Relaxed structures: Cs2ScCl5

In Cs2ScCl5, one Cl atom in 20 (6-fold site) was replaced by S, Se or I. All runs used one cell of 32 atoms, in which the atoms and the lattice relaxed.

Cs2ScCl5 (P4/mmm), relaxed in r2SCAN (VASP):
{"group": "P4/mmm", "cell": {"a": 7.498, "c": 5.047}, "sites": [["Cl", "1b", 0, 0, 0.5], ["Cl", "4j", 0.2331, 0.2331, 0], ["Cs", "2e", 0, 0.5, 0.5], ["Sc", "1a", 0, 0, 0]]}

Cs2ScCl5 (P4/mmm), relaxed in PBEsol (GPAW):
{"group": "P4/mmm", "cell": {"a": 7.358, "c": 4.979}, "sites": [["Cl", "1b", 0, 0, 0.5], ["Cl", "4j", 0.2355, 0.2355, 0], ["Cs", "2e", 0, 0.5, 0.5], ["Sc", "1a", 0, 0, 0]]}

S substituting for Cl (6-fold site) in Cs2ScCl5 (P4/mmm), 1 in 20, spin-polarized, relaxed in r2SCAN (VASP):
{"group": "I4/mmm", "cell": {"a": 10.619, "c": 20.194}, "sites": [["Cl", "2b", 0, 0, 0.5], ["Cl", "4e", 0, 0, 0.2503], ["Cl", "16n", 0, 0.2329, 0.3749], ["Cl", "16n", 0, 0.2337, 0.1241], ["Cs", "8f", 0.25, 0.25, 0.25], ["Cs", "8h", 0.2485, 0.2485, 0.5], ["S", "2a", 0, 0, 0], ["Sc", "4e", 0, 0, 0.1243], ["Sc", "4e", 0, 0, 0.3748]]}

S substituting for Cl (6-fold site) in Cs2ScCl5 (P4/mmm), 1 in 20, spin-polarized, relaxed in PBEsol (GPAW):
{"group": "I4/mmm", "cell": {"a": 10.415, "c": 19.921}, "sites": [["Cl", "2b", 0, 0, 0.5], ["Cl", "4e", 0, 0, 0.2501], ["Cl", "16n", 0, 0.2354, 0.3748], ["Cl", "16n", 0, 0.2361, 0.1238], ["Cs", "8f", 0.25, 0.25, 0.25], ["Cs", "8h", 0.2489, 0.2489, 0.5], ["S", "2a", 0, 0, 0], ["Sc", "4e", 0, 0, 0.124], ["Sc", "4e", 0, 0, 0.3747]]}

Se substituting for Cl (6-fold site) in Cs2ScCl5 (P4/mmm), 1 in 20, spin-polarized, relaxed in r2SCAN (VASP):
{"group": "I4/mmm", "cell": {"a": 10.619, "c": 20.404}, "sites": [["Cl", "2b", 0, 0, 0.5], ["Cl", "4e", 0, 0, 0.2527], ["Cl", "16n", 0, 0.2329, 0.3759], ["Cl", "16n", 0, 0.2336, 0.1271], ["Cs", "8f", 0.25, 0.25, 0.25], ["Cs", "8h", 0.2481, 0.2481, 0.5], ["Sc", "4e", 0, 0, 0.1286], ["Sc", "4e", 0, 0, 0.376], ["Se", "2a", 0, 0, 0]]}

Se substituting for Cl (6-fold site) in Cs2ScCl5 (P4/mmm), 1 in 20, spin-polarized, relaxed in PBEsol (GPAW):
{"group": "I4/mmm", "cell": {"a": 10.417, "c": 20.121}, "sites": [["Cl", "2b", 0, 0, 0.5], ["Cl", "4e", 0, 0, 0.2526], ["Cl", "16n", 0, 0.2353, 0.3759], ["Cl", "16n", 0, 0.236, 0.1267], ["Cs", "8f", 0.25, 0.25, 0.25], ["Cs", "8h", 0.2484, 0.2484, 0.5], ["Sc", "4e", 0, 0, 0.1285], ["Sc", "4e", 0, 0, 0.376], ["Se", "2a", 0, 0, 0]]}

I substituting for Cl (6-fold site) in Cs2ScCl5 (P4/mmm), 1 in 20, relaxed in r2SCAN (VASP):
{"group": "I4/mmm", "cell": {"a": 10.652, "c": 20.852}, "sites": [["Cl", "2b", 0, 0, 0.5], ["Cl", "4e", 0, 0, 0.2575], ["Cl", "16n", 0, 0.232, 0.3784], ["Cl", "16n", 0, 0.232, 0.1345], ["Cs", "8f", 0.25, 0.25, 0.25], ["Cs", "8h", 0.2459, 0.2459, 0.5], ["I", "2a", 0, 0, 0], ["Sc", "4e", 0, 0, 0.1377], ["Sc", "4e", 0, 0, 0.3785]]}

I substituting for Cl (6-fold site) in Cs2ScCl5 (P4/mmm), 1 in 20, relaxed in PBEsol (GPAW):
{"group": "I4/mmm", "cell": {"a": 10.455, "c": 20.571}, "sites": [["Cl", "2b", 0, 0, 0.5], ["Cl", "4e", 0, 0, 0.2576], ["Cl", "16n", 0, 0.2342, 0.1344], ["Cl", "16n", 0, 0.2343, 0.3786], ["Cs", "8f", 0.25, 0.25, 0.25], ["Cs", "8h", 0.2459, 0.2459, 0.5], ["I", "2a", 0, 0, 0], ["Sc", "4e", 0, 0, 0.1378], ["Sc", "4e", 0, 0, 0.3787]]}
